Relaxed structures: P-421c Pd4S(001) on F-43m BN(100)

1 cell of Pd4S(001) on 4 of BN(100), with [100] along [01-1]; the film is strained by −0.6% and −0.6% in the plane and +0.9% along its normal. The learned potential PET-MAD placed the film on the substrate, for up to three pairs of terminations. DFT then relaxed up to 6 Å on each side of the interface, with the rest of the substrate held and the rest of the film rigid, and the same atoms of each slab alone.

The interface (32 B, 32 N, 20 Pd and 5 S atoms), relaxed in r2SCAN+rVV10:
89
Lattice="0 5.1061 0 -5.1061 0 0 0 0 40.96" pbc="T T F"
B -0.003 0.002 6.619
B -2.556 2.555 6.619
N -2.554 1.286 7
N -0.001 1.27 7.003
N -2.554 3.823 7.003
N -0.001 3.839 7
B -3.83 1.277 7.907
B -1.276 1.277 7.907
B -3.829 3.831 7.907
B -1.277 3.83 7.907
N -3.817 0 8.815
N -1.289 0 8.814
N -3.842 2.553 8.814
N -1.264 2.553 8.815
B -2.552 0.001 9.722
B 0 0 9.721
B -5.105 2.554 9.722
B -2.553 2.553 9.721
N -2.553 1.276 10.611
N 0 1.276 10.611
N -2.553 3.83 10.611
N 0 3.83 10.611
B -3.83 1.276 11.514
B -1.276 1.276 11.514
B -3.83 3.83 11.514
B -1.276 3.83 11.514
N -3.83 0 12.416
N -1.276 0 12.416
N -3.83 2.553 12.416
N -1.276 2.553 12.416
B -2.553 0 13.319
B 0 0 13.319
B -2.553 2.553 13.319
B 0 2.553 13.319
N -2.553 1.276 14.222
N 0 1.276 14.222
N -2.553 3.83 14.222
N 0 3.83 14.222
B -3.83 1.276 15.124
B -1.276 1.276 15.124
B -3.83 3.83 15.124
B -1.276 3.83 15.124
N -3.83 0 16.027
N -1.276 0 16.027
N -3.83 2.553 16.027
N -1.276 2.553 16.027
B -5.105 2.554 16.929
B -2.554 2.556 16.926
B -5.105 5.103 16.926
B -2.554 5.105 16.929
N -5.105 1.268 17.82
N -2.554 1.285 17.82
N -5.105 3.835 17.837
N -2.555 3.825 17.837
B -3.829 1.276 18.729
B -1.276 1.276 18.715
B -1.277 3.83 18.747
B -3.83 3.83 18.761
N -3.769 0.014 19.622
N -1.336 0.009 19.606
N -3.889 2.539 19.622
N -1.216 2.544 19.606
B -2.545 0.077 20.398
B -0.007 2.476 20.4
Pd -0.042 0.241 21.229
Pd -2.509 2.318 21.224
Pd -0.028 2.905 22.397
Pd -2.528 4.758 22.394
S -3.84 1.271 23.39
Pd -0.519 0.035 24.172
Pd -2.053 2.512 24.164
Pd -4.596 2.625 25.262
Pd -3.081 5.026 25.261
S -1.285 3.825 26.14
Pd -0.098 0.518 27.008
Pd -2.471 2.026 27.008
Pd -5.024 3.071 28.057
Pd -2.651 4.579 28.057
S -3.837 1.272 28.945
Pd -0.54 0.078 29.816
Pd -2.03 2.465 29.813
Pd -3.108 5.043 30.846
Pd -4.567 2.601 30.852
S -1.283 3.827 31.683
Pd -0.129 0.48 32.72
Pd -2.42 2.055 32.714
Pd -4.982 3.079 33.588
Pd -2.675 4.566 33.579
S -3.824 1.27 34.401

The strained slab of P-421c Pd4S(001) alone (20 Pd and 5 S atoms), relaxed in r2SCAN+rVV10:
25
Lattice="0 5.1061 0 -5.1061 0 0 0 0 25.92" pbc="T T F"
Pd -0.116 0.499 6.494
Pd -2.436 2.051 6.495
Pd -5.06 3.09 7.445
Pd -2.598 4.567 7.444
S -3.829 1.275 8.15
Pd -0.519 0.084 9.198
Pd -2.034 2.467 9.198
Pd -4.578 2.622 10.243
Pd -3.081 5.035 10.242
S -1.277 3.829 11.099
Pd -0.089 0.521 11.993
Pd -2.463 2.029 11.993
Pd -5.016 3.074 13.043
Pd -2.642 4.582 13.042
S -3.829 1.275 13.931
Pd -0.531 0.081 14.801
Pd -2.022 2.468 14.799
Pd -4.559 2.604 15.837
Pd -3.1 5.046 15.832
S -1.274 3.83 16.668
Pd -0.121 0.483 17.706
Pd -2.412 2.058 17.699
Pd -4.974 3.082 18.573
Pd -2.667 4.569 18.565
S -3.816 1.274 19.386

The interface (32 B, 32 N, 20 Pd and 5 S atoms), relaxed in r2SCAN+rVV10:
89
Lattice="0 5.1061 0 -5.1061 0 0 0 0 43.2" pbc="T T F"
N -2.555 1.281 7.421
N -0.002 3.834 7.421
B -3.549 1.277 8.375
B -1.563 1.278 8.375
B -4.116 3.831 8.375
B -0.996 3.83 8.375
N -3.83 0 9.2
N -1.278 0 9.2
N -3.831 2.553 9.2
N -1.277 2.553 9.2
B 0 0.021 10.124
B 0 2.533 10.124
B -2.553 2.574 10.124
B -2.553 5.086 10.124
N -2.554 1.277 11.005
N -0.001 1.276 11.014
N -2.554 3.829 11.014
N -0.001 3.83 11.005
B -3.83 1.276 11.914
B -1.276 1.276 11.914
B -3.83 3.83 11.914
B -1.276 3.83 11.914
N -3.83 0 12.817
N -1.276 0 12.817
N -3.83 2.553 12.817
N -1.276 2.553 12.817
B -2.553 0 13.719
B 0 0 13.719
B -2.553 2.553 13.719
B 0 2.553 13.719
N -2.553 1.276 14.622
N 0 1.276 14.622
N -2.553 3.83 14.622
N 0 3.83 14.622
B -3.83 1.276 15.525
B -1.276 1.276 15.525
B -3.83 3.83 15.525
B -1.276 3.83 15.525
N -3.83 0 16.427
N -1.276 0 16.427
N -3.83 2.553 16.427
N -1.276 2.553 16.427
B -2.553 0 17.33
B 0 0 17.33
B -2.553 2.553 17.33
B 0 2.553 17.33
N -5.103 1.278 18.229
N -2.554 1.279 18.23
N -2.549 3.827 18.232
N -0.002 3.827 18.23
B -3.828 1.282 19.136
B -1.277 1.28 19.126
B -3.832 3.827 19.125
B -1.271 3.825 19.141
N -1.269 0.023 20.029
N -1.276 2.528 20.046
N -3.834 2.574 20.041
N -3.829 5.086 20.023
B -5.093 0.083 20.916
B -2.557 2.61 20.936
B -2.55 5.038 20.909
B -5.105 2.495 20.962
N -4.917 1.264 21.796
N -2.409 3.837 21.76
Pd -2.943 1.23 22.549
Pd -0.504 3.908 22.586
Pd -3.18 3.656 23.649
Pd -0.591 1.514 23.709
S -4.663 4.884 24.858
Pd -2.81 1.062 25.411
Pd -1.301 3.621 25.572
Pd -0.295 1.142 26.589
Pd -3.846 3.507 26.578
S -2.059 2.339 27.525
Pd -3.243 0.539 28.364
Pd -0.87 4.137 28.364
Pd -0.69 1.584 29.414
Pd -3.422 3.092 29.414
S -4.609 4.891 30.302
Pd -2.802 0.977 31.17
Pd -1.312 3.697 31.173
Pd -0.233 1.113 32.208
Pd -3.88 3.556 32.203
S -2.055 2.34 33.039
Pd -3.192 0.568 34.07
Pd -0.901 4.099 34.077
Pd -0.648 1.591 34.945
Pd -3.447 3.079 34.936
S -4.596 4.889 35.758

The interface (32 B, 32 N, 20 Pd and 5 S atoms), relaxed in r2SCAN+rVV10:
89
Lattice="0 5.1061 0 -5.1061 0 0 0 0 40.96" pbc="T T F"
B -0.003 0.002 6.573
B -2.556 2.555 6.573
N -2.554 1.286 6.954
N -0.001 1.27 6.957
N -2.554 3.823 6.957
N -0.001 3.839 6.954
B -3.83 1.277 7.861
B -1.276 1.277 7.862
B -3.829 3.831 7.862
B -1.277 3.83 7.861
N -3.817 0 8.769
N -1.289 0 8.768
N -3.842 2.553 8.768
N -1.264 2.553 8.769
B -2.552 0.001 9.676
B 0 0 9.675
B -5.105 2.554 9.676
B -2.553 2.553 9.675
N -2.553 1.276 10.565
N 0 1.276 10.565
N -2.553 3.83 10.565
N 0 3.83 10.565
B -3.83 1.276 11.468
B -1.276 1.276 11.468
B -3.83 3.83 11.468
B -1.276 3.83 11.468
N -3.83 0 12.37
N -1.276 0 12.37
N -3.83 2.553 12.37
N -1.276 2.553 12.37
B -2.553 0 13.273
B 0 0 13.273
B -2.553 2.553 13.273
B 0 2.553 13.273
N -2.553 1.276 14.176
N 0 1.276 14.176
N -2.553 3.83 14.176
N 0 3.83 14.176
B -3.83 1.276 15.078
B -1.276 1.276 15.078
B -3.83 3.83 15.078
B -1.276 3.83 15.078
N -3.83 0 15.981
N -1.276 0 15.981
N -3.83 2.553 15.981
N -1.276 2.553 15.981
B -0.001 0.001 16.88
B -0.004 2.549 16.885
B -2.551 2.556 16.881
B -2.548 5.105 16.883
N -2.549 1.286 17.777
N -0.002 1.264 17.791
N -2.548 3.824 17.787
N -0.004 3.838 17.777
B -3.809 1.263 18.68
B -1.294 1.274 18.71
B -3.844 3.826 18.673
B -1.26 3.833 18.709
N -3.876 2.556 19.546
N -1.365 0.012 19.605
N -1.189 2.556 19.582
N -3.78 5.091 19.555
B -5.067 2.44 20.371
B -2.597 4.908 20.383
Pd -5.066 0.336 21.115
Pd -2.581 2.73 21.11
Pd -4.806 2.905 22.444
Pd -2.966 5.027 22.486
S -1.19 1.212 22.908
Pd -2.166 2.883 24.107
Pd -0.069 5.006 24.33
S -3.435 4.109 25.477
Pd -4.774 2.283 25.829
Pd -2.248 0.86 26.073
Pd -2.055 3.375 27.172
Pd -4.787 4.883 27.172
S -0.868 1.576 28.06
Pd -2.667 0.389 28.948
Pd -4.175 2.763 28.948
Pd -0.121 0.174 29.924
Pd -1.611 2.868 30.196
S -3.477 4.09 30.819
Pd -4.243 2.129 31.637
Pd -2.06 0.427 31.791
Pd -4.685 4.796 32.835
Pd -1.399 2.727 33.116
Pd -3.774 2.35 34.243
S -0.557 1.071 34.412
Pd -2.466 4.95 34.368

The strained slab of P-421c Pd4S(001) alone (20 Pd and 5 S atoms), relaxed in r2SCAN+rVV10:
25
Lattice="0 5.1061 0 -5.1061 0 0 0 0 25.92" pbc="T T F"
Pd -2.326 3.391 6.433
Pd -5.045 4.771 6.749
S -1.076 1.631 7.053
Pd -4.316 2.509 8.044
Pd -2.628 0.32 8.185
Pd -1.711 2.838 9.147
Pd -0.128 0.082 9.393
S -3.348 4.13 10.13
Pd -2.223 0.847 11.043
Pd -4.587 2.36 10.972
Pd -1.982 3.395 12.075
Pd -4.715 4.903 12.074
S -0.796 1.596 12.963
Pd -2.595 0.409 13.851
Pd -4.103 2.783 13.851
Pd -0.049 0.194 14.827
Pd -1.539 2.888 15.098
S -3.405 4.11 15.721
Pd -4.17 2.149 16.54
Pd -1.988 0.447 16.694
Pd -4.613 4.816 17.738
Pd -1.327 2.747 18.019
Pd -3.702 2.37 19.146
S -0.485 1.091 19.314
Pd -2.394 4.97 19.271
